Relaxed structures: Mg3Zn2Se5

A uniaxial stress strained Mg3Zn2Se5 along [110]. Positive strain is tensile. Indices refer to the conventional cell of the ordered crystal (I-4m2). On the cubic axes of the simpler crystal in which Mg and Zn aren't told apart, [110] is of the type <100>. The atoms and the rest of the lattice relaxed, so that the only stress is the imposed one.

Mg3Zn2Se5 (I-4m2), relaxed in r2SCAN (our DFT code):
{"group": "I-4m2", "cell": {"a": 4.115, "c": 29.309}, "sites": [["Mg", "2a", 0, 0, 0], ["Mg", "4e", 0, 0, 0.3957], ["Se", "2c", 0, 0.5, 0.25], ["Se", "4f", 0, 0.5, 0.0522], ["Se", "4f", 0, 0.5, 0.6563], ["Zn", "4e", 0, 0, 0.2032]]}

Mg3Zn2Se5 (I-4m2), relaxed in LDA+U (VASP):
{"group": "I-4m2", "cell": {"a": 4.03, "c": 28.922}, "sites": [["Mg", "2a", 0, 0, 0], ["Mg", "4e", 0, 0, 0.3941], ["Se", "2c", 0, 0.5, 0.25], ["Se", "4f", 0, 0.5, 0.0529], ["Se", "4f", 0, 0.5, 0.6589], ["Zn", "4e", 0, 0, 0.2044]]}

Mg3Zn2Se5 (I-4m2), relaxed in r2SCAN+D3(BJ) (our DFT code):
{"group": "I-4m2", "cell": {"a": 4.092, "c": 29.159}, "sites": [["Mg", "2a", 0, 0, 0], ["Mg", "4e", 0, 0, 0.3957], ["Se", "2c", 0, 0.5, 0.25], ["Se", "4f", 0, 0.5, 0.0522], ["Se", "4f", 0, 0.5, 0.6563], ["Zn", "4e", 0, 0, 0.2032]]}

Mg3Zn2Se5 (I-4m2), relaxed in optB88-vdW (SIESTA):
{"group": "I-4m2", "cell": {"a": 4.172, "c": 29.228}, "sites": [["Mg", "2b", 0, 0, 0.5], ["Mg", "4e", 0, 0, 0.1046], ["Se", "2d", 0, 0.5, 0.75], ["Se", "4f", 0, 0.5, 0.1565], ["Se", "4f", 0, 0.5, 0.5524], ["Zn", "4e", 0, 0, 0.297]]}

Mg3Zn2Se5 (I-4m2), +1% uniaxial strain along [110], relaxed in r2SCAN (our DFT code):
{"group": "F222", "cell": {"a": 5.795, "b": 5.878, "c": 29.204}, "sites": [["Mg", "4a", 0, 0, 0], ["Mg", "8g", 0, 0, 0.3957], ["Se", "4d", 0.25, 0.25, 0.75], ["Se", "8h", 0.25, 0.25, 0.1563], ["Se", "8h", 0.25, 0.25, 0.5522], ["Zn", "8g", 0, 0, 0.2032]]}

Mg3Zn2Se5 (I-4m2), +1% uniaxial strain along [110], relaxed in PBEsol (our DFT code):
{"group": "F222", "cell": {"a": 5.768, "b": 5.851, "c": 29.172}, "sites": [["Mg", "4a", 0, 0, 0], ["Mg", "8g", 0, 0, 0.3953], ["Se", "4d", 0.25, 0.25, 0.75], ["Se", "8h", 0.25, 0.25, 0.1571], ["Se", "8h", 0.25, 0.25, 0.5524], ["Zn", "8g", 0, 0, 0.2036]]}

Mg3Zn2Se5 (I-4m2), +1% uniaxial strain along [110], relaxed in LDA+U (VASP):
{"group": "F222", "cell": {"a": 5.674, "b": 5.756, "c": 28.821}, "sites": [["Mg", "4a", 0, 0, 0], ["Mg", "8g", 0, 0, 0.3941], ["Se", "4d", 0.25, 0.25, 0.75], ["Se", "8h", 0.25, 0.25, 0.159], ["Se", "8h", 0.25, 0.25, 0.553], ["Zn", "8g", 0, 0, 0.2044]]}

Mg3Zn2Se5 (I-4m2), +1% uniaxial strain along [110], relaxed in TM (VASP):
{"group": "F222", "cell": {"a": 5.773, "b": 5.863, "c": 28.948}, "sites": [["Mg", "4a", 0, 0, 0], ["Mg", "8g", 0, 0, 0.3955], ["Se", "4d", 0.25, 0.25, 0.75], ["Se", "8h", 0.25, 0.25, 0.1567], ["Se", "8h", 0.25, 0.25, 0.5523], ["Zn", "8g", 0, 0, 0.2036]]}

Mg3Zn2Se5 (I-4m2), +1% uniaxial strain along [110], relaxed in optB88-vdW (SIESTA):
{"group": "F222", "cell": {"a": 5.881, "b": 5.96, "c": 29.097}, "sites": [["Mg", "4a", 0, 0, 0], ["Mg", "8g", 0, 0, 0.3953], ["Se", "4d", 0.25, 0.25, 0.75], ["Se", "8h", 0.25, 0.25, 0.1566], ["Se", "8h", 0.25, 0.25, 0.5524], ["Zn", "8g", 0, 0, 0.2031]]}

Mg3Zn2Se5 (I-4m2), +2% uniaxial strain along [110], relaxed in r2SCAN (our DFT code):
{"group": "F222", "cell": {"a": 5.771, "b": 5.936, "c": 29.103}, "sites": [["Mg", "4a", 0, 0, 0], ["Mg", "8g", 0, 0, 0.3957], ["Se", "4d", 0.25, 0.25, 0.75], ["Se", "8h", 0.25, 0.25, 0.1563], ["Se", "8h", 0.25, 0.25, 0.5522], ["Zn", "8g", 0, 0, 0.2032]]}

Mg3Zn2Se5 (I-4m2), +2% uniaxial strain along [110], relaxed in PBEsol (our DFT code):
{"group": "F222", "cell": {"a": 5.743, "b": 5.909, "c": 29.072}, "sites": [["Mg", "4a", 0, 0, 0], ["Mg", "8g", 0, 0, 0.3953], ["Se", "4d", 0.25, 0.25, 0.75], ["Se", "8h", 0.25, 0.25, 0.1571], ["Se", "8h", 0.25, 0.25, 0.5524], ["Zn", "8g", 0, 0, 0.2036]]}

Mg3Zn2Se5 (I-4m2), +2% uniaxial strain along [110], relaxed in LDA+U (VASP):
{"group": "F222", "cell": {"a": 5.648, "b": 5.813, "c": 28.723}, "sites": [["Mg", "4b", 0, 0, 0.5], ["Mg", "8g", 0, 0, 0.1059], ["Se", "4c", 0.25, 0.25, 0.25], ["Se", "8h", 0.25, 0.25, 0.053], ["Se", "8h", 0.25, 0.25, 0.659], ["Zn", "8g", 0, 0, 0.2955]]}

Mg3Zn2Se5 (I-4m2), +2% uniaxial strain along [110], relaxed in optB88-vdW (SIESTA):
{"group": "F222", "cell": {"a": 5.857, "b": 6.019, "c": 28.985}, "sites": [["Mg", "4a", 0, 0, 0], ["Mg", "8g", 0, 0, 0.3953], ["Se", "4d", 0.25, 0.25, 0.75], ["Se", "8h", 0.25, 0.25, 0.1566], ["Se", "8h", 0.25, 0.25, 0.5524], ["Zn", "8g", 0, 0, 0.2032]]}

Mg3Zn2Se5 (I-4m2), +3% uniaxial strain along [110], relaxed in r2SCAN (our DFT code):
{"group": "F222", "cell": {"a": 5.747, "b": 5.994, "c": 29.005}, "sites": [["Mg", "4a", 0, 0, 0], ["Mg", "8g", 0, 0, 0.3957], ["Se", "4d", 0.25, 0.25, 0.75], ["Se", "8h", 0.25, 0.25, 0.1563], ["Se", "8h", 0.25, 0.25, 0.5522], ["Zn", "8g", 0, 0, 0.2032]]}

Mg3Zn2Se5 (I-4m2), +3% uniaxial strain along [110], relaxed in PBEsol (our DFT code):
{"group": "F222", "cell": {"a": 5.718, "b": 5.967, "c": 28.974}, "sites": [["Mg", "4a", 0, 0, 0], ["Mg", "8g", 0, 0, 0.3953], ["Se", "4d", 0.25, 0.25, 0.75], ["Se", "8h", 0.25, 0.25, 0.1571], ["Se", "8h", 0.25, 0.25, 0.5524], ["Zn", "8g", 0, 0, 0.2036]]}

Mg3Zn2Se5 (I-4m2), +3% uniaxial strain along [110], relaxed in LDA+U (VASP):
{"group": "F222", "cell": {"a": 5.623, "b": 5.87, "c": 28.628}, "sites": [["Mg", "4a", 0, 0, 0], ["Mg", "8g", 0, 0, 0.3941], ["Se", "4d", 0.25, 0.25, 0.75], ["Se", "8h", 0.25, 0.25, 0.159], ["Se", "8h", 0.25, 0.25, 0.553], ["Zn", "8g", 0, 0, 0.2045]]}

Mg3Zn2Se5 (I-4m2), +3% uniaxial strain along [110], relaxed in r2SCAN+D3(BJ) (our DFT code):
{"group": "F222", "cell": {"a": 5.712, "b": 5.96, "c": 28.855}, "sites": [["Mg", "4a", 0, 0, 0], ["Mg", "8g", 0, 0, 0.3957], ["Se", "4d", 0.25, 0.25, 0.75], ["Se", "8h", 0.25, 0.25, 0.1563], ["Se", "8h", 0.25, 0.25, 0.5522], ["Zn", "8g", 0, 0, 0.2032]]}

Mg3Zn2Se5 (I-4m2), +3% uniaxial strain along [110], relaxed in optB88-vdW (SIESTA):
{"group": "F222", "cell": {"a": 5.834, "b": 6.078, "c": 28.873}, "sites": [["Mg", "4a", 0, 0, 0], ["Mg", "8g", 0, 0, 0.3953], ["Se", "4d", 0.25, 0.25, 0.75], ["Se", "8h", 0.25, 0.25, 0.1566], ["Se", "8h", 0.25, 0.25, 0.5524], ["Zn", "8g", 0, 0, 0.2032]]}

Mg3Zn2Se5 (I-4m2), +3% uniaxial strain along [110], other dimensions held, relaxed in r2SCAN (our DFT code):
{"group": "F222", "cell": {"a": 5.82, "b": 5.994, "c": 29.309}, "sites": [["Mg", "4a", 0, 0, 0], ["Mg", "8g", 0, 0, 0.3957], ["Se", "4d", 0.25, 0.25, 0.75], ["Se", "8h", 0.25, 0.25, 0.1564], ["Se", "8h", 0.25, 0.25, 0.5522], ["Zn", "8g", 0, 0, 0.2033]]}

Mg3Zn2Se5 (I-4m2), +3% uniaxial strain along [110], other dimensions held, relaxed in PBEsol (our DFT code):
{"group": "F222", "cell": {"a": 5.794, "b": 5.967, "c": 29.275}, "sites": [["Mg", "4b", 0, 0, 0.5], ["Mg", "8g", 0, 0, 0.1048], ["Se", "4c", 0.25, 0.25, 0.25], ["Se", "8h", 0.25, 0.25, 0.0524], ["Se", "8h", 0.25, 0.25, 0.6572], ["Zn", "8g", 0, 0, 0.2964]]}

Mg3Zn2Se5 (I-4m2), +3% uniaxial strain along [110], other dimensions held, relaxed in LDA+U (VASP):
{"group": "F222", "cell": {"a": 5.699, "b": 5.87, "c": 28.924}, "sites": [["Mg", "4a", 0, 0, 0], ["Mg", "8g", 0, 0, 0.394], ["Se", "4d", 0.25, 0.25, 0.75], ["Se", "8h", 0.25, 0.25, 0.1591], ["Se", "8h", 0.25, 0.25, 0.553], ["Zn", "8g", 0, 0, 0.2045]]}

Mg3Zn2Se5 (I-4m2), +3% uniaxial strain along [110], other dimensions held, relaxed in TM (VASP):
{"group": "F222", "cell": {"a": 5.804, "b": 5.979, "c": 29.043}, "sites": [["Mg", "4a", 0, 0, 0], ["Mg", "8g", 0, 0, 0.3955], ["Se", "4d", 0.25, 0.25, 0.75], ["Se", "8h", 0.25, 0.25, 0.1566], ["Se", "8h", 0.25, 0.25, 0.5523], ["Zn", "8g", 0, 0, 0.2035]]}

Mg3Zn2Se5 (I-4m2), +3% uniaxial strain along [110], other dimensions held, relaxed in optB88-vdW (SIESTA):
{"group": "F222", "cell": {"a": 5.901, "b": 6.078, "c": 29.226}, "sites": [["Mg", "4a", 0, 0, 0], ["Mg", "8g", 0, 0, 0.3951], ["Se", "4d", 0.25, 0.25, 0.75], ["Se", "8h", 0.25, 0.25, 0.1568], ["Se", "8h", 0.25, 0.25, 0.5525], ["Zn", "8g", 0, 0, 0.2031]]}
